Relaxed structures from a DFT study of Al vacancy in Mo3Al (Pm-3n)

They can include metastable forms and reference structures, such as a clean host or a free molecule. Learned potentials proposed many of the starting structures, and made any amorphous part.

A periodic cell (Al31Mo96), relaxed in r2SCAN:
127
Lattice="9.8923 9.8923 0 9.8923 0 9.8923 9.8923 -9.8923 0" pbc="T T T"
Al 4.946 -4.947 -0.001
Mo 17.364 -1.224 -0.001
Al 4.904 -0.001 -0.001
Al 4.946 4.946 -0.001
Mo 9.892 -7.472 1.222
Mo 4.945 -2.473 1.235
Mo 9.892 -2.481 1.234
Mo 14.84 -2.473 1.235
Mo 4.945 2.471 1.235
Mo 9.892 2.479 1.234
Mo 14.84 2.471 1.235
Mo 9.893 7.47 1.222
Mo 18.561 -0.001 2.42
Mo 21.008 0 2.419
Al 12.362 -7.423 2.468
Mo 8.656 -4.948 2.471
Mo 11.128 -4.948 2.471
Mo 13.602 -4.949 2.472
Mo 16.075 -4.944 2.472
Al 7.419 -2.475 2.473
Al 12.366 -2.474 2.473
Al 17.315 -2.47 2.469
Mo 3.702 0 2.478
Mo 6.181 -0.001 2.467
Mo 8.657 -0.001 2.478
Mo 11.127 0 2.478
Mo 13.604 0 2.467
Mo 16.082 -0.001 2.478
Al 7.419 2.473 2.472
Al 12.366 2.474 2.473
Al 17.315 2.469 2.468
Mo 8.657 4.947 2.471
Mo 11.128 4.947 2.471
Mo 13.602 4.949 2.472
Mo 16.075 4.943 2.472
Al 12.362 7.423 2.468
Mo 14.836 -7.42 3.708
Mo 9.892 -2.469 3.711
Mo 14.841 -2.474 3.709
Mo 19.785 -2.479 3.701
Mo 9.892 2.468 3.711
Mo 14.841 2.473 3.709
Mo 19.785 2.479 3.701
Mo 14.836 7.419 3.709
Mo 12.365 -6.183 4.942
Mo 17.312 -6.184 4.948
Al 9.892 -4.947 4.945
Al 14.839 -4.947 4.945
Mo 12.365 -3.71 4.948
Mo 17.312 -3.71 4.942
Mo 7.42 -1.236 4.947
Mo 12.365 -1.236 4.946
Mo 17.313 -1.236 4.944
Mo 22.257 -1.236 4.944
Al 4.946 0 4.945
Al 14.839 0 4.945
Al 19.785 0 4.902
Mo 7.42 1.235 4.946
Mo 12.364 1.235 4.946
Mo 17.313 1.235 4.944
Mo 22.257 1.235 4.944
Mo 12.365 3.709 4.948
Mo 17.311 3.709 4.942
Al 9.892 4.946 4.945
Al 14.838 4.946 4.946
Mo 12.365 6.183 4.942
Mo 17.311 6.182 4.948
Al 9.893 0 4.987
Mo 14.841 -7.42 6.182
Mo 9.892 -2.48 6.189
Mo 14.836 -2.473 6.182
Mo 19.785 -2.469 6.179
Mo 9.892 2.479 6.189
Mo 14.836 2.473 6.182
Mo 19.785 2.468 6.179
Mo 14.841 7.419 6.182
Al 17.315 -7.424 7.421
Mo 13.602 -4.944 7.418
Mo 16.075 -4.95 7.418
Mo 18.549 -4.948 7.419
Mo 21.02 -4.948 7.419
Al 12.362 -2.47 7.422
Al 17.311 -2.475 7.417
Al 22.258 -2.474 7.418
Mo 13.595 0 7.412
Mo 16.073 -0.001 7.423
Mo 18.55 -0.001 7.411
Mo 21.02 0 7.411
Mo 23.497 0 7.423
Mo 25.975 -0.001 7.412
Al 12.361 2.469 7.421
Al 17.311 2.473 7.417
Al 22.258 2.473 7.417
Mo 13.602 4.943 7.418
Mo 16.075 4.948 7.419
Mo 18.549 4.947 7.419
Mo 21.02 4.947 7.419
Al 17.315 7.422 7.422
Mo 8.669 -0.001 7.47
Mo 11.116 -0.001 7.47
Mo 19.784 -7.472 8.667
Mo 14.837 -2.473 8.656
Mo 19.785 -2.481 8.656
Mo 24.732 -2.473 8.656
Mo 14.837 2.471 8.656
Mo 19.785 2.479 8.656
Mo 24.732 2.472 8.656
Mo 19.785 7.471 8.667
Mo 17.305 -6.191 9.891
Mo 22.264 -6.191 9.891
Al 19.785 -4.989 9.891
Mo 17.316 -3.713 9.891
Mo 22.253 -3.712 9.891
Mo 12.313 -1.224 9.891
Mo 17.305 -1.236 9.891
Mo 22.265 -1.236 9.891
Al 19.785 -0.001 9.891
Al 24.773 0 9.891
Mo 12.314 1.223 9.891
Mo 17.305 1.234 9.891
Mo 22.264 1.235 9.891
Mo 27.256 1.222 9.891
Mo 17.316 3.711 9.891
Mo 22.253 3.712 9.891
Al 19.785 4.988 9.891
Mo 17.305 6.189 9.891
Mo 22.264 6.19 9.891

A periodic cell (Al31Mo96), relaxed in r2SCAN:
127
Lattice="9.8923 9.8923 0 9.8923 0 9.8923 9.8923 -9.8923 0" pbc="T T T"
Mo 7.433 -6.186 0.001
Al 9.9 -4.941 0.003
Mo 2.485 -1.23 0.013
Mo 7.425 -1.238 0
Mo 7.426 1.239 0.001
Mo 2.507 1.255 0.049
Al 4.946 4.944 0.001
Mo 12.363 6.177 0.011
Mo 12.364 -6.193 0.059
Mo 19.821 0.009 0.057
Mo 9.912 -7.419 1.241
Mo 4.948 -2.483 1.234
Mo 9.897 -2.479 1.235
Mo 14.834 -2.476 1.232
Mo 4.892 2.473 1.247
Mo 9.89 2.475 1.236
Mo 14.841 2.47 1.233
Mo 9.882 7.428 1.232
Mo 11.145 -5.002 2.475
Mo 13.586 -5.005 2.47
Mo 8.661 -4.948 2.476
Mo 16.067 -4.94 2.471
Al 7.422 -2.48 2.467
Al 12.365 -2.518 2.47
Al 17.298 -2.476 2.474
Mo 3.785 0.045 2.451
Mo 6.202 -0.008 2.469
Mo 8.674 0.003 2.467
Mo 11.134 -0.007 2.469
Mo 13.588 -0.009 2.473
Mo 16.063 0.001 2.458
Mo 18.52 -0.012 2.477
Al 21.056 0.085 2.53
Al 7.382 2.475 2.467
Al 12.364 2.476 2.47
Al 17.331 2.47 2.478
Mo 8.652 4.943 2.475
Mo 16.08 4.934 2.471
Mo 11.132 4.957 2.474
Mo 13.603 4.953 2.471
Al 12.373 7.452 2.477
Mo 14.783 -7.418 3.692
Mo 9.895 -2.478 3.704
Mo 14.834 -2.473 3.707
Mo 19.769 -2.459 3.716
Mo 9.888 2.474 3.703
Mo 14.839 2.468 3.707
Mo 19.808 2.47 3.713
Mo 14.838 7.411 3.704
Mo 12.369 -6.193 4.885
Mo 17.312 -6.182 4.94
Al 9.897 -4.949 4.941
Al 14.835 -4.949 4.94
Mo 17.306 -3.709 4.944
Mo 7.415 -1.238 4.934
Mo 12.368 -1.241 4.945
Mo 22.264 -1.227 4.936
Al 4.952 0 4.939
Al 9.891 -0.001 4.933
Al 14.843 -0.002 4.947
Al 19.787 0.004 4.934
Mo 7.415 1.24 4.934
Mo 22.275 1.257 4.9
Mo 17.308 3.707 4.944
Al 9.893 4.948 4.944
Al 14.839 4.943 4.946
Mo 12.369 6.178 4.935
Mo 17.316 6.181 4.942
Mo 12.363 -3.717 4.954
Mo 17.312 -1.238 4.953
Mo 12.368 1.236 4.954
Mo 17.31 1.237 4.956
Mo 12.363 3.705 4.953
Mo 14.842 -7.42 6.172
Mo 9.892 -2.467 6.182
Mo 14.835 -2.477 6.184
Mo 19.783 -2.466 6.188
Mo 9.895 2.466 6.184
Mo 14.832 2.473 6.186
Mo 19.773 2.468 6.184
Mo 14.836 7.42 6.177
Al 17.306 -7.416 7.409
Mo 13.599 -4.946 7.414
Mo 16.074 -4.947 7.413
Mo 18.547 -4.942 7.416
Mo 21.022 -4.942 7.412
Al 12.366 -2.472 7.425
Al 17.311 -2.473 7.42
Al 22.254 -2.47 7.413
Mo 8.653 0 7.407
Mo 11.121 0.004 7.417
Mo 13.6 0.003 7.434
Mo 16.076 0.001 7.424
Mo 18.548 0 7.408
Mo 21.019 0.005 7.403
Mo 23.485 0.002 7.402
Mo 25.962 0.001 7.418
Al 17.31 2.474 7.421
Al 22.254 2.476 7.379
Mo 13.599 4.946 7.418
Mo 16.073 4.948 7.42
Mo 18.546 4.943 7.41
Mo 21.023 4.945 7.413
Al 17.306 7.417 7.409
Al 12.366 2.478 7.455
Mo 24.726 -2.48 8.647
Mo 24.723 2.476 8.645
Mo 19.773 -7.413 8.661
Mo 14.845 -2.48 8.655
Mo 19.786 -2.478 8.652
Mo 14.851 2.479 8.66
Mo 19.789 2.479 8.653
Mo 19.777 7.419 8.652
Al 14.842 -4.952 9.888
Mo 17.319 -3.712 9.889
Mo 22.255 -3.716 9.88
Mo 22.255 -1.241 9.891
Mo 27.189 -1.232 9.878
Al 14.867 -0.003 9.887
Al 19.788 -0.001 9.881
Al 24.711 -0.002 9.882
Mo 22.254 1.237 9.882
Mo 27.192 1.228 9.877
Mo 17.315 3.71 9.89
Mo 22.256 3.704 9.879
Al 19.787 4.942 9.89
Mo 17.321 6.183 9.891

A periodic cell (Al31Mo96), relaxed in r2SCAN:
127
Lattice="9.8923 9.8923 0 9.8923 0 9.8923 9.8923 -9.8923 0" pbc="T T T"
Al 9.886 -4.983 0.038
Mo 7.429 -3.708 0.001
Mo 12.357 -3.706 0.009
Mo 2.492 -1.245 0.021
Mo 7.426 -1.237 0.004
Mo 12.361 6.174 0
Mo 9.909 -9.762 0.138
Mo 4.957 -2.489 1.233
Mo 9.893 -2.472 1.234
Mo 14.84 -2.467 1.232
Mo 4.946 2.49 1.244
Mo 9.894 2.478 1.232
Mo 14.823 2.473 1.234
Mo 9.888 7.449 1.229
Mo 12.215 -7.461 2.393
Mo 3.754 0.002 2.448
Al 17.33 2.477 2.423
Mo 8.65 -4.928 2.496
Mo 11.128 -4.933 2.475
Mo 13.607 -4.942 2.468
Mo 16.077 -4.949 2.472
Al 7.42 -2.47 2.47
Al 12.367 -2.459 2.471
Al 17.303 -2.473 2.473
Mo 6.195 0.012 2.47
Mo 8.671 0.005 2.474
Mo 11.125 0.005 2.474
Mo 13.585 0.003 2.472
Mo 16.05 0.01 2.457
Mo 18.488 -0.017 2.512
Al 7.428 2.481 2.474
Al 12.358 2.478 2.475
Mo 13.603 4.945 2.47
Mo 16.073 4.932 2.465
Mo 8.664 4.953 2.478
Mo 11.128 4.953 2.476
Al 12.383 7.405 2.476
Al 21.027 -0.119 2.569
Mo 19.778 2.438 3.565
Mo 14.834 -7.409 3.697
Mo 9.891 -2.468 3.707
Mo 14.839 -2.465 3.709
Mo 19.772 -2.476 3.723
Mo 9.891 2.476 3.722
Mo 14.842 2.47 3.701
Mo 14.843 7.409 3.707
Mo 12.381 -6.191 4.916
Al 14.845 -4.941 4.943
Mo 12.365 -3.713 4.931
Mo 17.313 -3.708 4.948
Mo 7.423 -1.238 4.939
Mo 22.271 -1.243 4.932
Al 4.96 -0.002 4.94
Al 14.835 0.002 4.946
Al 19.775 0.003 4.948
Mo 7.425 1.239 4.949
Mo 17.299 1.236 4.933
Mo 22.281 1.243 4.905
Mo 17.302 3.707 4.926
Al 14.84 4.943 4.94
Al 19.786 4.927 4.931
Mo 12.366 6.171 4.944
Mo 17.316 6.179 4.942
Mo 17.322 -6.179 4.957
Al 19.788 -4.957 4.965
Mo 12.364 -1.237 4.951
Mo 17.306 -1.238 4.956
Al 9.892 0.008 4.956
Mo 12.36 1.234 4.958
Mo 12.359 3.707 4.956
Mo 19.795 2.463 6.116
Mo 14.83 -7.419 6.178
Mo 9.891 -2.47 6.181
Mo 14.836 -2.473 6.184
Mo 19.783 -2.471 6.197
Mo 14.833 2.474 6.179
Mo 14.84 7.418 6.178
Mo 9.895 2.463 6.251
Al 17.322 -7.418 7.417
Mo 13.601 -4.947 7.411
Mo 16.075 -4.949 7.416
Mo 18.548 -4.937 7.436
Mo 21.023 -4.933 7.433
Al 12.364 -2.478 7.42
Al 17.311 -2.473 7.424
Al 22.258 -2.471 7.419
Mo 8.662 -0.011 7.433
Mo 11.115 -0.013 7.449
Mo 13.606 -0.008 7.431
Mo 16.075 0.002 7.423
Mo 18.547 0.004 7.404
Mo 21.02 0 7.404
Mo 23.491 -0.002 7.406
Mo 25.965 0 7.428
Al 12.353 2.475 7.412
Al 17.32 2.473 7.399
Al 22.248 2.469 7.401
Mo 16.075 4.945 7.415
Mo 18.55 4.937 7.399
Mo 21.021 4.941 7.402
Mo 13.604 4.952 7.408
Al 17.31 7.414 7.41
Mo 24.731 -2.473 8.65
Mo 14.846 2.482 8.648
Mo 19.785 2.48 8.639
Mo 24.718 2.476 8.649
Mo 14.845 -2.481 8.654
Mo 19.787 -2.485 8.663
Mo 19.781 7.441 8.656
Mo 19.793 -7.445 8.806
Mo 17.284 -6.18 9.858
Mo 22.292 -6.174 9.858
Mo 22.255 -1.232 9.888
Mo 27.197 -1.231 9.879
Al 14.873 -0.006 9.889
Al 19.785 0.003 9.882
Al 24.711 0.003 9.884
Mo 12.424 1.239 9.868
Mo 17.318 1.245 9.888
Mo 22.248 1.239 9.883
Mo 27.183 1.239 9.869
Mo 17.318 3.714 9.882
Mo 22.251 3.706 9.881
Al 24.727 4.941 9.887
Al 14.848 4.958 9.888
Al 19.786 4.952 9.884
Mo 17.326 6.189 9.888

A periodic cell (Al31Mo96), relaxed in r2SCAN:
127
Lattice="9.8923 9.8923 0 9.8923 0 9.8923 9.8923 -9.8923 0" pbc="T T T"
Mo 7.432 -6.192 0.01
Mo 12.354 -6.188 0.018
Al 9.893 -4.939 0.009
Mo 7.418 -3.718 0.009
Mo 12.365 -3.714 0.009
Mo 7.411 -1.247 0.012
Mo 12.367 -1.245 0.013
Al 4.959 -0.01 0.015
Al 9.886 -0.01 0.008
Al 14.841 -0.01 0.014
Mo 7.411 1.227 0.012
Mo 12.367 1.225 0.013
Mo 7.418 3.698 0.009
Mo 12.365 3.694 0.009
Al 4.946 4.939 0.008
Al 9.893 4.918 0.009
Al 14.838 4.933 0.008
Mo 7.431 6.172 0.01
Mo 12.354 6.168 0.018
Mo 19.868 -0.01 0.109
Mo 9.879 -7.406 1.247
Mo 4.924 -2.493 1.247
Mo 9.889 -2.478 1.246
Mo 14.847 -2.479 1.245
Mo 4.924 2.472 1.247
Mo 9.889 2.458 1.246
Mo 14.846 2.459 1.245
Mo 9.879 7.385 1.247
Al 12.322 -7.471 2.491
Mo 13.595 -4.966 2.482
Mo 16.073 -4.954 2.482
Mo 8.651 -4.947 2.486
Mo 11.13 -4.949 2.486
Al 7.401 -2.476 2.478
Al 12.369 -2.481 2.484
Al 17.314 -2.472 2.484
Mo 3.617 -0.01 2.463
Mo 6.119 -0.01 2.479
Mo 8.646 -0.01 2.482
Mo 11.128 -0.01 2.481
Mo 13.614 -0.01 2.484
Mo 16.135 -0.01 2.469
Mo 18.689 -0.01 2.454
Al 7.401 2.456 2.478
Al 12.369 2.461 2.484
Al 17.313 2.452 2.484
Mo 8.651 4.926 2.486
Mo 11.13 4.929 2.485
Mo 13.595 4.946 2.482
Mo 16.073 4.933 2.482
Al 12.322 7.451 2.49
Mo 14.816 -7.422 3.716
Mo 9.888 -2.48 3.714
Mo 14.848 -2.479 3.718
Mo 19.754 -2.509 3.725
Mo 9.888 2.46 3.714
Mo 14.848 2.458 3.718
Mo 19.754 2.489 3.725
Mo 14.816 7.401 3.716
Mo 12.362 -6.193 4.947
Mo 7.403 -1.247 4.943
Al 9.884 -0.01 4.946
Al 14.86 -0.01 4.947
Al 19.835 -0.01 4.913
Mo 7.403 1.227 4.943
Mo 12.362 6.173 4.947
Mo 17.309 6.173 4.95
Al 14.832 9.882 4.941
Mo 17.309 -6.193 4.95
Al 14.835 -4.955 4.955
Mo 12.364 -3.719 4.956
Mo 17.308 -3.719 4.952
Mo 12.372 -1.245 4.954
Mo 17.331 -1.247 4.963
Mo 22.284 -1.244 4.983
Mo 12.372 1.224 4.954
Mo 17.331 1.226 4.963
Mo 22.284 1.224 4.982
Mo 12.364 3.698 4.956
Mo 17.308 3.699 4.952
Al 9.891 4.931 4.957
Al 14.835 4.935 4.955
Al 19.783 4.941 4.957
Mo 14.836 -7.43 6.191
Mo 9.89 -2.474 6.191
Mo 14.84 -2.482 6.193
Mo 19.79 -2.474 6.193
Mo 9.89 2.453 6.191
Mo 14.84 2.462 6.193
Mo 19.79 2.453 6.193
Mo 14.836 7.41 6.191
Al 17.308 -7.427 7.42
Mo 13.6 -4.957 7.427
Mo 16.075 -4.956 7.427
Mo 18.547 -4.954 7.425
Mo 21.023 -4.952 7.424
Al 12.367 -2.486 7.427
Al 17.315 -2.482 7.428
Al 22.257 -2.482 7.432
Mo 8.657 -0.01 7.43
Mo 11.121 -0.01 7.427
Mo 13.606 -0.01 7.422
Mo 16.08 -0.01 7.429
Mo 18.557 -0.01 7.414
Mo 21.02 -0.01 7.433
Mo 23.491 -0.01 7.434
Mo 25.964 -0.01 7.431
Al 12.366 2.466 7.427
Al 17.315 2.462 7.428
Al 22.257 2.461 7.432
Mo 13.6 4.937 7.427
Mo 16.075 4.936 7.427
Mo 18.547 4.934 7.425
Mo 21.022 4.932 7.424
Al 17.308 7.407 7.42
Mo 19.781 -7.419 8.663
Mo 14.845 -2.491 8.662
Mo 19.785 -2.482 8.662
Mo 24.732 -2.483 8.662
Mo 14.845 2.47 8.662
Mo 19.785 2.462 8.662
Mo 24.732 2.463 8.662
Mo 19.782 7.399 8.663
Mo 12.398 -1.248 9.881
Mo 27.217 -1.237 9.887
Mo 12.398 1.228 9.882
Mo 27.217 1.216 9.887
